Relaxed structures from a DFT study of P on Ge's site next to interstitial O in SiGe (F-43m)

They can include metastable forms and reference structures, such as a clean host or a free molecule. Learned potentials proposed many of the starting structures, and made any amorphous part.

A periodic cell (Ge127OPSi128, charge +1), relaxed in HSE06:
257
Lattice="-11.1025 11.1025 11.1025 11.1025 -11.1025 11.1025 11.1025 11.1025 -11.1025" pbc="T T T"
Ge 8.327 8.332 -8.327
Si 9.693 12.487 -6.961
Si 9.712 6.94 -6.941
Si 6.94 9.716 -6.936
Si 12.488 9.712 -6.943
Ge 11.103 8.327 -5.55
Ge 13.879 5.555 -5.548
Ge 8.33 11.101 -5.546
Ge 5.548 13.874 -5.55
Si 9.713 4.168 -4.164
Si 15.267 4.172 -4.155
Si 6.938 6.939 -4.167
Si 12.493 6.943 -4.16
Si 9.722 9.712 -4.155
Si 6.938 12.487 -4.163
Si 4.162 15.26 -4.16
Ge 8.333 2.783 -2.769
Ge 13.888 2.78 -2.765
Ge 5.554 5.54 -2.788
Ge 11.103 5.556 -2.776
Ge 8.327 8.326 -2.776
Ge 5.55 11.1 -2.776
Ge 2.772 13.875 -2.772
Ge 8.323 13.874 -2.775
Ge 5.546 16.64 -2.762
Ge 2.769 19.424 -2.767
Si 4.162 1.39 -1.384
Si 9.714 1.393 -1.383
Si 15.269 1.388 -1.386
Si 6.941 4.167 -1.386
Si 12.49 4.168 -1.387
Si 4.165 6.931 -1.396
Si 9.721 6.945 -1.387
Si 1.389 9.712 -1.388
Si 6.939 9.713 -1.39
Si 4.164 12.489 -1.388
Si 9.713 12.488 -1.388
Si 1.387 15.264 -1.385
Si 6.94 15.259 -1.38
Si 4.162 18.039 -1.382
Ge 2.775 -0.001 0.002
Ge 8.314 0.015 0.002
Ge 13.876 0.003 0
Ge 0.003 2.773 -0.005
Ge 5.552 2.78 0
Ge 11.105 2.781 0.003
Ge 16.654 2.776 -0.003
Ge 2.785 5.541 -0.005
Ge 8.332 5.557 0
Ge 13.88 5.554 0.003
Ge 0.027 8.297 -0.004
Ge 5.553 8.322 -0.006
Ge 11.111 8.337 0.001
Ge 2.778 11.1 -0.002
Ge 8.326 11.102 0
Ge 0.005 13.872 0.006
Ge 5.549 13.875 0.003
Ge 2.772 16.651 0.004
Ge -0.002 19.428 0.001
Si 4.159 -1.39 1.39
Si 9.693 -1.366 1.392
Si 15.263 -1.384 1.389
Si 20.817 -1.387 1.385
Si 1.387 1.387 1.386
Si 6.934 1.398 1.391
Si 12.49 1.39 1.389
Si 18.037 1.385 1.379
Si 4.167 4.162 1.388
Si 9.723 4.174 1.388
Si 15.264 4.16 1.386
Si 1.404 6.923 1.388
Si 6.941 6.941 1.386
Si 12.507 6.956 1.386
Si -1.334 9.668 1.406
Si 4.167 9.714 1.382
Si 9.716 9.716 1.387
Si 1.396 12.487 1.392
Si 6.94 12.491 1.388
Si 4.164 15.266 1.389
Si 1.378 18.032 1.389
Ge 13.873 -2.77 2.776
Ge -0.002 0 2.772
Ge 5.551 -0.001 2.775
Ge 11.101 0.004 2.776
Ge 16.653 0.001 2.777
Ge 2.773 2.777 2.773
Ge 8.331 2.783 2.775
Ge 13.878 2.774 2.777
Ge 19.417 2.774 2.761
Ge 16.651 5.543 2.776
Ge -0.004 5.551 2.769
Ge 5.554 5.553 2.772
Ge 11.114 5.564 2.779
Ge -2.77 8.309 2.774
Ge 2.782 8.326 2.769
Ge 8.328 8.328 2.775
Ge 0.022 11.093 2.786
Ge 5.551 11.106 2.772
Ge 2.778 13.881 2.779
Ge -0.015 16.641 2.778
Ge 2.769 19.423 2.775
Ge -2.733 13.84 2.852
Si 4.162 -4.163 4.164
Si 6.94 -1.39 4.163
Si 12.488 -1.384 4.167
Si 4.16 1.387 4.16
Si 9.714 1.391 4.163
Si 15.262 1.386 4.166
Si 1.38 4.164 4.156
Si 6.94 4.167 4.161
Si 12.489 4.161 4.164
Si 18.036 4.156 4.161
Si -1.388 6.931 4.177
Si 4.167 6.945 4.154
Si 9.715 6.939 4.165
Si 15.263 6.924 4.168
Si -4.157 9.641 4.238
Si 1.403 9.708 4.17
Si 6.941 9.723 4.156
Si 12.484 9.715 4.163
Si -1.334 12.473 4.211
Si 4.167 12.496 4.165
Si 1.389 15.266 4.167
Ge 16.652 -2.774 5.549
Ge 2.771 0 5.546
Ge 8.327 0 5.547
Ge -0.038 2.78 5.516
Ge 5.547 2.78 5.543
Ge 2.767 5.565 5.533
Ge 5.549 8.341 5.537
Ge -5.526 13.858 5.543
Ge -2.781 16.655 5.545
Ge 8.327 -5.55 5.553
Ge 5.549 -2.773 5.55
Ge 11.103 -2.776 5.552
Ge 13.871 0.001 5.558
Ge 11.101 2.775 5.553
Ge -2.786 5.543 5.551
Ge 8.326 5.549 5.554
Ge 13.872 5.543 5.557
Ge -5.575 8.281 5.597
Ge 0.002 8.328 5.551
Ge 11.1 8.324 5.555
Ge -2.77 11.105 5.569
Ge 2.782 11.11 5.552
Ge 8.328 11.103 5.551
Ge 0.028 13.883 5.582
Ge 5.553 13.885 5.556
Si 6.938 -4.16 6.939
Si 12.493 -4.167 6.935
Si 4.165 -1.383 6.939
Si 9.712 -1.386 6.939
Si 15.264 -1.388 6.939
Si 1.331 1.383 6.884
Si 6.937 1.392 6.928
Si 12.48 1.387 6.949
Si -1.4 4.16 6.933
Si 4.15 4.176 6.913
Si 9.716 4.16 6.943
Si 1.385 6.942 6.937
Si 12.488 6.937 6.942
Si 6.937 6.96 6.919
Si -1.388 9.701 6.948
Si 4.167 9.724 6.934
Si 9.715 9.714 6.94
Si 6.941 12.493 6.938
Si -4.16 6.917 6.962
Si -6.942 9.71 6.954
Si -4.156 12.487 6.957
Si 1.404 12.491 6.956
Ge 2.677 2.809 8.229
Ge 11.103 -5.551 8.322
Ge 5.554 -5.539 8.338
Ge 2.782 -2.769 8.331
Ge 8.322 -2.769 8.326
Ge 13.879 -2.779 8.323
Ge 0.012 0 8.34
Ge 5.548 0.02 8.321
Ge 11.088 -0.002 8.34
Ge 8.326 2.764 8.327
Ge 11.101 5.548 8.331
Ge -0.026 5.566 8.313
Ge 5.532 5.587 8.292
Ge -2.786 8.327 8.336
Ge 2.767 8.346 8.314
Ge 8.326 8.324 8.329
Ge -5.554 11.103 8.335
Ge -0.004 11.11 8.327
Ge 5.554 11.106 8.326
Ge -8.325 13.876 8.324
Si 4.053 1.427 9.576
Si 6.941 -6.941 9.711
Si 12.49 -6.939 9.711
Si 9.713 -4.162 9.71
Si 4.162 -4.148 9.732
Si 1.422 -1.379 9.739
Si 6.936 -1.377 9.719
Si 9.701 1.384 9.746
Si 1.355 4.183 9.695
Si 6.958 4.22 9.658
Si -1.4 6.945 9.719
Si 9.716 6.935 9.719
Si 4.15 6.966 9.702
Si -9.716 9.715 9.718
Si -4.169 9.717 9.722
Si 1.38 9.722 9.714
Si 6.94 9.718 9.712
Ge 5.247 3.05 10.828
Ge 8.333 -5.557 11.096
Ge 5.577 -2.767 11.123
Ge 8.37 -0.076 11.141
Ge 2.819 0.048 11.119
Ge -0.007 2.784 11.095
Ge -2.779 5.551 11.107
Ge 8.326 5.552 11.115
Ge 2.677 5.65 11.07
Ge -5.554 8.325 11.107
Ge 5.547 8.335 11.099
Ge -0.038 8.363 11.099
Ge 8.331 11.103 11.096
O 5.82 1.848 12.03
Si 9.714 -6.944 12.486
Si 6.946 -4.181 12.494
Si 4.223 -1.354 12.538
Si 1.382 1.396 12.483
Si 9.701 4.132 12.494
Si -1.389 4.164 12.493
Si 4.053 4.302 12.451
Si -4.165 6.939 12.494
Si 1.331 6.995 12.495
Si 6.937 6.951 12.487
Si 7.061 1.141 12.738
Ge 2.819 2.76 13.83
Ge 2.794 -2.758 13.895
Ge 0.001 0.004 13.875
Ge -2.777 2.776 13.879
Ge 0.012 5.539 13.879
Ge -5.552 5.552 13.881
Ge 5.548 5.557 13.859
Ge -2.772 8.322 13.88
P 5.61 -0.141 14.019
Si 4.224 1.341 15.232
Si -1.386 1.389 15.265
Si 1.422 4.139 15.258
Si -4.163 4.166 15.268
Si 6.936 4.159 15.255
Si -1.381 6.931 15.269
Si 4.165 6.939 15.261
Ge 2.794 -0.017 16.636
Ge 0.009 2.775 16.644
Ge 2.782 5.547 16.648
Si 1.405 1.39 18.025
Si 4.162 4.147 18.026
Si -1.382 4.163 18.036
Ge 0.012 -0.003 19.417
Ge -2.77 2.776 19.424
Si -1.38 1.388 20.807

A periodic cell (Ge127OPSi128, charge -1), relaxed in HSE06:
257
Lattice="-11.1025 11.1025 11.1025 11.1025 -11.1025 11.1025 11.1025 11.1025 -11.1025" pbc="T T T"
Si 9.715 9.721 -9.716
Si 9.708 6.947 -6.941
Si 9.712 12.488 -6.941
Ge 13.865 5.556 -5.551
Ge 11.098 8.332 -5.551
Ge 8.324 11.102 -5.551
Ge 5.553 13.877 -5.553
Ge 8.329 5.554 -5.549
Ge 5.553 8.328 -5.55
Si 4.172 4.166 -4.162
Si 9.716 4.166 -4.16
Si 15.261 4.183 -4.159
Si 6.942 6.942 -4.16
Si 12.482 6.944 -4.162
Si 4.161 9.712 -4.161
Si 9.712 9.717 -4.161
Si 6.934 12.486 -4.162
Si 4.167 15.264 -4.164
Ge 2.787 2.783 -2.768
Ge 8.327 2.787 -2.765
Ge 5.555 5.553 -2.773
Ge 11.099 5.555 -2.768
Ge 8.327 8.33 -2.77
Ge 13.874 8.326 -2.771
Ge 5.548 11.099 -2.771
Ge 2.776 13.879 -2.775
Ge 8.322 13.872 -2.772
Si 4.172 1.39 -1.385
Si 9.716 1.391 -1.386
Si 15.26 1.392 -1.368
Si 18.062 4.102 -1.449
Si 6.944 4.181 -1.37
Si 12.493 4.161 -1.39
Si 4.166 6.937 -1.386
Si 9.713 6.943 -1.376
Si 6.938 9.715 -1.38
Si 12.484 9.712 -1.38
Si 4.161 12.49 -1.384
Si 9.715 12.484 -1.387
Ge 2.782 0.004 0.004
Ge 8.329 0.002 0.003
Ge 13.865 0 0.005
Ge 19.44 0.006 -0.006
Ge 5.555 2.779 0.002
Ge 11.099 2.783 0.003
Ge 16.657 2.786 -0.005
Ge 2.774 5.55 -0.001
Ge 8.315 5.585 0.034
Ge 13.876 5.552 0.001
Ge 5.555 8.317 0.005
Ge 11.088 8.336 0.018
Ge 2.763 11.102 -0.005
Ge 8.338 11.096 0.006
Ge 5.549 13.89 -0.003
Ge 2.775 16.657 -0.003
Si 4.167 -1.387 1.389
Si 9.708 -1.39 1.396
Si 1.381 1.391 1.38
Si 6.942 1.391 1.391
Si 12.482 1.389 1.392
Si 18.04 1.388 1.38
Si 4.166 4.165 1.386
Si 9.713 4.175 1.391
Si 15.268 4.165 1.386
Si 1.391 6.942 1.39
Si 12.485 6.939 1.388
Si 6.959 7 1.449
Si -1.386 9.712 1.386
Si 4.158 9.71 1.368
Si 9.677 9.688 1.427
Si 1.375 12.497 1.379
Si 6.935 12.489 1.367
Si 4.15 15.264 1.389
Si 1.384 18.044 1.383
Ge 5.532 11.119 2.723
Ge 2.776 -2.776 2.774
Ge 8.322 -2.779 2.782
Ge 13.878 -2.777 2.775
Ge 19.425 -2.77 2.772
Ge 0.003 0 2.775
Ge 5.553 0.002 2.777
Ge 11.098 0.001 2.781
Ge 16.651 0.003 2.771
Ge 2.771 2.777 2.771
Ge 8.327 2.782 2.778
Ge 13.874 2.781 2.774
Ge 19.43 2.773 2.769
Ge -0.003 5.548 2.768
Ge 5.555 5.556 2.766
Ge 11.088 5.569 2.785
Ge 2.779 8.33 2.779
Ge 0.002 11.099 2.774
Ge 8.31 13.84 2.814
Ge -2.771 13.884 2.77
Ge 2.752 13.88 2.773
Ge -0.009 16.664 2.774
Ge 8.212 8.478 2.926
Si 9.677 6.979 4.137
Si 4.162 12.513 4.141
Si 9.715 -4.165 4.17
Si 15.269 -4.162 4.164
Si 1.389 -1.387 4.164
Si 6.934 -1.39 4.167
Si 12.491 -1.387 4.164
Si 18.037 -1.384 4.162
Si 4.161 1.39 4.161
Si 9.712 1.39 4.166
Si 15.263 1.391 4.161
Si -4.161 4.16 4.16
Si 1.38 4.159 4.162
Si 6.938 4.171 4.163
Si 12.484 4.171 4.16
Si -1.386 6.937 4.16
Si 4.158 6.919 4.159
Si -4.157 9.711 4.159
Si 1.395 9.722 4.171
Si -1.384 12.493 4.161
Si -4.159 15.265 4.165
Si 1.375 15.274 4.157
Si 4.161 18.038 4.163
Si 6.786 10.011 4.459
Ge 5.548 2.78 5.548
Ge -2.774 5.548 5.549
Ge 13.885 5.547 5.548
Ge 8.338 5.557 5.545
Ge -5.545 8.327 5.549
Ge 0.002 8.325 5.548
Ge 11.126 8.302 5.525
Ge 5.532 13.93 5.535
Ge 8.338 -5.557 5.558
Ge 13.885 -5.547 5.555
Ge 5.548 -2.78 5.554
Ge 11.105 -2.776 5.551
Ge 2.778 0 5.551
Ge 8.324 0 5.551
Ge 13.88 0 5.551
Ge -0.004 2.771 5.551
Ge 11.105 2.776 5.551
Ge 2.763 5.547 5.551
Ge 5.532 8.274 5.567
Ge -2.772 11.103 5.551
Ge 2.798 11.102 5.551
O 6.029 11.102 5.552
P 8.612 11.103 5.551
Ge -5.545 13.878 5.553
Ge 0.002 13.88 5.554
Si 6.786 12.194 6.643
Si 6.938 -4.171 6.939
Si 12.484 -4.171 6.942
Si 4.161 -1.39 6.942
Si 9.712 -1.39 6.936
Si 1.389 1.387 6.939
Si 6.934 1.39 6.935
Si 12.491 1.387 6.938
Si -1.394 4.155 6.941
Si 4.161 4.167 6.939
Si 9.715 4.165 6.933
Si -4.159 6.94 6.937
Si 1.375 6.931 6.946
Si 6.935 6.918 6.938
Si 12.502 6.935 6.938
Si -6.93 9.715 6.939
Si -1.384 9.712 6.942
Si 9.803 9.726 6.928
Si -4.157 12.494 6.943
Si 1.395 12.483 6.931
Si 4.162 9.692 6.962
Ge 8.212 13.727 8.176
Ge 5.555 -5.556 8.337
Ge 11.088 -5.569 8.317
Ge 8.327 -2.782 8.324
Ge 13.874 -2.781 8.328
Ge 0.003 0 8.327
Ge 5.553 -0.002 8.325
Ge 11.098 -0.001 8.322
Ge 2.776 2.776 8.328
Ge 8.322 2.779 8.321
Ge -0.009 5.541 8.329
Ge 5.549 5.548 8.338
Ge -5.548 5.555 8.323
Ge 11.101 5.555 8.321
Ge -8.321 8.329 8.325
Ge -2.771 8.321 8.332
Ge 2.753 8.325 8.329
Ge 8.31 8.365 8.289
Ge -5.545 11.105 8.327
Ge 0.002 11.106 8.329
Ge 2.779 13.875 8.324
Ge 5.532 11.086 8.379
Si 12.485 -6.939 9.715
Si 4.166 -4.165 9.716
Si 9.713 -4.175 9.711
Si 6.942 -1.391 9.712
Si 12.482 -1.389 9.71
Si 4.167 1.388 9.713
Si 9.708 1.39 9.706
Si -4.166 4.166 9.712
Si 1.384 4.161 9.719
Si 6.937 4.161 9.718
Si 12.487 4.168 9.712
Si -6.937 6.941 9.713
Si -1.39 6.926 9.728
Si 4.15 6.941 9.713
Si 9.712 6.969 9.685
Si -9.703 9.715 9.719
Si -4.159 9.717 9.714
Si 1.375 9.708 9.723
Si 6.935 9.716 9.735
Si 9.677 12.517 9.675
Ge 11.088 -8.336 11.085
Ge 8.315 -5.585 11.069
Ge 5.555 -2.779 11.1
Ge 11.099 -2.783 11.099
Ge 2.782 -0.004 11.099
Ge 8.329 -0.002 11.1
Ge -0.001 2.77 11.106
Ge 5.554 2.772 11.106
Ge 11.094 2.777 11.093
Ge -2.776 5.533 11.12
Ge 2.775 5.548 11.105
Ge 8.326 5.569 11.085
Ge -5.548 8.33 11.099
Ge -0.009 8.325 11.112
Ge 5.549 8.315 11.106
Ge 11.101 8.333 11.098
Si 9.713 -6.943 12.479
Si 6.944 -4.181 12.472
Si 4.172 -1.39 12.488
Si 1.4 1.387 12.486
Si 6.944 1.386 12.491
Si -1.391 4.134 12.52
Si 4.166 4.162 12.492
Si 9.713 4.177 12.477
Si -4.166 6.941 12.487
Si 1.384 6.935 12.493
Si 6.937 6.936 12.492
Si 4.161 9.715 12.487
Ge 5.555 -5.553 13.875
Ge 2.787 -2.783 13.871
Ge 8.327 -2.787 13.867
Ge 0.024 -0.026 13.854
Ge 5.557 -0.002 13.878
Ge 2.782 2.774 13.88
Ge -0.001 5.547 13.884
Ge 5.554 5.548 13.882
Ge -5.553 5.555 13.866
Si 4.172 -4.166 15.264
Si 1.41 -1.393 15.26
Si -1.299 1.377 15.277
Si 4.172 1.388 15.266
Si -4.168 4.184 15.267
Si 1.4 4.168 15.266
Ge 2.786 0 16.654
Ge 0.024 2.8 16.68
Si 1.41 1.393 18.047
Si -1.426 4.124 18.068
Ge 0.024 0.026 19.454

A periodic cell (Ge127OPSi128, charge +1), relaxed in DD-r2SCAN (7.7% exact exchange):
257
Lattice="-11.0769 11.0769 11.0769 11.0769 -11.0769 11.0769 11.0769 11.0769 -11.0769" pbc="T T T"
Ge 8.309 8.311 -8.307
Ge 11.075 11.075 -8.31
Si 9.69 6.922 -6.924
Si 6.924 9.692 -6.919
Si 12.459 9.688 -6.926
Si 9.671 12.457 -6.944
Ge 13.847 5.541 -5.534
Ge 11.078 8.306 -5.536
Ge 8.311 11.074 -5.533
Ge 5.536 13.84 -5.536
Si 9.691 4.157 -4.154
Si 6.922 6.921 -4.156
Si 4.153 9.691 -4.153
Si 6.922 12.457 -4.152
Si 15.232 4.161 -4.145
Si 12.464 6.926 -4.149
Si 9.699 9.688 -4.145
Si 4.153 15.224 -4.149
Ge 8.314 2.775 -2.762
Ge 13.856 2.773 -2.758
Ge 5.542 5.527 -2.78
Ge 11.078 5.542 -2.768
Ge 2.771 8.304 -2.771
Ge 8.308 8.305 -2.769
Ge 5.538 11.074 -2.768
Ge 2.767 13.841 -2.765
Ge 8.305 13.841 -2.767
Ge 5.533 16.6 -2.753
Ge 2.763 19.378 -2.76
Si 4.152 1.386 -1.38
Si 9.692 1.388 -1.379
Si 15.234 1.383 -1.382
Si 6.925 4.156 -1.382
Si 12.462 4.157 -1.383
Si 4.156 6.914 -1.392
Si 9.699 6.928 -1.383
Si 1.386 9.688 -1.384
Si 6.924 9.69 -1.385
Si 4.155 12.459 -1.384
Si 9.691 12.458 -1.384
Si 1.385 15.228 -1.381
Si 6.925 15.221 -1.375
Si 4.153 17.996 -1.378
Ge 2.769 -0.002 0.003
Ge 8.295 0.014 0.003
Ge 13.845 0.002 0.001
Ge 0.003 2.766 -0.003
Ge 5.539 2.772 0.001
Ge 11.08 2.773 0.004
Ge 16.616 2.768 -0.003
Ge 2.779 5.527 -0.003
Ge 8.314 5.543 0.001
Ge 13.848 5.54 0.003
Ge 0.027 8.277 -0.003
Ge 5.54 8.302 -0.005
Ge 11.086 8.316 0.002
Ge 2.772 11.073 -0.001
Ge 8.307 11.075 0.001
Ge 0.006 13.839 0.007
Ge 5.537 13.841 0.005
Ge 2.767 16.611 0.005
Ge -0.001 19.382 0.002
Si 4.15 -1.388 1.388
Si 9.671 -1.364 1.39
Si 15.228 -1.382 1.387
Si 1.384 1.383 1.384
Si 6.918 1.393 1.389
Si 12.461 1.385 1.386
Si 17.995 1.381 1.376
Si 15.229 4.149 1.383
Si 4.157 4.151 1.386
Si 9.7 4.162 1.386
Si 1.401 6.906 1.385
Si 6.926 6.924 1.384
Si 12.478 6.938 1.384
Si -1.333 9.646 1.403
Si 4.158 9.69 1.38
Si 9.694 9.692 1.385
Si 1.393 12.457 1.389
Si 6.924 12.46 1.386
Si 4.155 15.23 1.387
Si 1.376 17.99 1.386
Si -1.385 20.769 1.383
Ge 13.842 -2.765 2.771
Ge 5.539 -0.002 2.77
Ge 11.075 0.003 2.771
Ge 16.615 -0.001 2.772
Ge 2.768 2.769 2.767
Ge 8.312 2.775 2.77
Ge 13.846 2.767 2.771
Ge 19.372 2.767 2.756
Ge -0.003 5.537 2.764
Ge 5.542 5.539 2.767
Ge 11.089 5.549 2.773
Ge 16.613 5.53 2.771
Ge -2.762 8.288 2.769
Ge 2.775 8.306 2.764
Ge 8.31 8.307 2.77
Ge 0.022 11.066 2.78
Ge 5.539 11.079 2.767
Ge -2.728 13.807 2.842
Ge 2.772 13.847 2.773
Ge -0.014 16.601 2.772
Ge 2.763 19.377 2.769
Si 1.378 4.153 4.148
Si 4.158 6.928 4.146
Si 6.926 9.699 4.148
Si 4.153 -4.154 4.155
Si 6.924 -1.388 4.154
Si 12.459 -1.382 4.158
Si 4.151 1.383 4.152
Si 9.692 1.387 4.154
Si 15.227 1.381 4.158
Si 12.461 4.15 4.155
Si 17.995 4.145 4.153
Si 6.925 4.156 4.153
Si -1.384 6.912 4.169
Si 9.693 6.922 4.156
Si 15.229 6.907 4.16
Si -4.143 9.613 4.234
Si 1.4 9.685 4.161
Si 12.456 9.692 4.154
Si -1.333 12.443 4.2
Si 4.158 12.466 4.156
Si 1.386 15.23 4.158
Ge 8.308 -5.539 5.541
Ge 5.537 -2.768 5.539
Ge 11.078 -2.771 5.54
Ge 16.614 -2.769 5.537
Ge 2.765 -0.001 5.534
Ge 8.309 -0.001 5.535
Ge 13.84 0 5.546
Ge -0.037 2.772 5.504
Ge 5.535 2.772 5.532
Ge 11.076 2.767 5.541
Ge -2.779 5.528 5.54
Ge 8.307 5.535 5.543
Ge 13.84 5.529 5.545
Ge 2.761 5.55 5.521
Ge 0.002 8.307 5.539
Ge 5.537 8.32 5.527
Ge 11.075 8.304 5.542
Ge 2.775 11.083 5.541
Ge 8.31 11.076 5.539
Ge -5.513 13.826 5.531
Ge 5.54 13.851 5.544
Ge -2.775 16.615 5.532
Ge -5.561 8.259 5.587
Ge -2.762 11.077 5.558
Ge 0.027 13.849 5.569
Si 6.922 -4.151 6.925
Si 12.464 -4.158 6.92
Si 4.156 -1.381 6.924
Si 9.69 -1.384 6.924
Si 1.328 1.379 6.869
Si 6.922 1.388 6.913
Si 12.453 1.383 6.934
Si -1.397 4.148 6.918
Si 9.694 4.149 6.928
Si 4.141 4.165 6.898
Si -4.15 6.898 6.948
Si 1.382 6.925 6.922
Si 6.921 6.941 6.905
Si 12.46 6.92 6.927
Si -6.925 9.686 6.939
Si -1.384 9.678 6.934
Si 4.158 9.701 6.919
Si 9.693 9.69 6.925
Si -4.146 12.457 6.941
Si 1.401 12.461 6.94
Si 6.926 12.463 6.923
Ge 2.671 2.801 8.21
Ge 5.542 -5.528 8.319
Ge 11.078 -5.539 8.304
Ge 2.776 -2.764 8.313
Ge 8.302 -2.763 8.308
Ge 0.012 -0.002 8.321
Ge 5.536 0.019 8.304
Ge 11.063 -0.003 8.322
Ge 8.308 2.756 8.309
Ge 11.076 5.534 8.313
Ge -0.026 5.552 8.295
Ge 5.52 5.57 8.276
Ge -2.779 8.307 8.318
Ge 2.761 8.325 8.296
Ge 8.307 8.304 8.311
Ge -5.541 11.076 8.317
Ge -0.003 11.083 8.31
Ge 5.542 11.079 8.307
Ge -8.306 13.843 8.307
Si 4.043 1.423 9.554
Si 6.944 4.207 9.64
Si 6.925 -6.926 9.69
Si 12.462 -6.924 9.69
Si 9.691 -4.154 9.689
Si 4.153 -4.14 9.71
Si 1.418 -1.378 9.717
Si 6.92 -1.374 9.699
Si 9.68 1.38 9.724
Si 1.351 4.173 9.674
Si -1.397 6.928 9.698
Si 4.141 6.948 9.681
Si 9.694 6.918 9.697
Si -9.693 9.691 9.696
Si -4.159 9.694 9.701
Si 1.378 9.698 9.693
Si 6.925 9.694 9.69
Ge 5.233 3.043 10.804
Ge 2.671 5.636 11.045
Ge 8.314 -5.545 11.071
Ge 5.564 -2.762 11.097
Ge 8.349 -0.073 11.116
Ge 2.813 0.047 11.094
Ge -0.007 2.776 11.071
Ge -2.772 5.537 11.083
Ge 8.308 5.538 11.09
Ge -5.541 8.305 11.083
Ge -0.037 8.343 11.075
Ge 5.535 8.315 11.074
Ge 8.312 11.077 11.071
O 5.795 1.838 12.008
Si 4.043 4.292 12.423
Si 9.692 -6.929 12.458
Si 6.93 -4.172 12.467
Si 4.213 -1.354 12.507
Si 1.38 1.391 12.455
Si 9.68 4.122 12.466
Si -1.386 4.153 12.466
Si -4.155 6.922 12.466
Si 6.922 6.933 12.459
Si 1.328 6.977 12.467
Si 7.044 1.139 12.707
Ge 0.001 0.003 13.844
Ge -2.77 2.768 13.849
Ge 2.813 2.753 13.8
Ge -5.539 5.538 13.85
Ge 0.012 5.526 13.848
Ge 5.536 5.543 13.827
Ge -2.766 8.302 13.849
Ge 2.788 -2.753 13.863
P 5.599 -0.145 13.992
Si 4.212 1.339 15.201
Si -1.383 1.384 15.231
Si 1.418 4.129 15.224
Si 6.92 4.147 15.22
Si -4.153 4.155 15.234
Si -1.378 6.914 15.235
Si 4.156 6.922 15.227
Ge 2.788 -0.017 16.599
Ge 0.009 2.767 16.607
Ge 2.776 5.534 16.61
Si 1.401 1.386 17.985
Si 4.153 4.137 17.987
Si -1.378 4.153 17.995
Ge 0.012 -0.004 19.374
Ge -2.763 2.768 19.38
Si -1.377 1.383 20.761
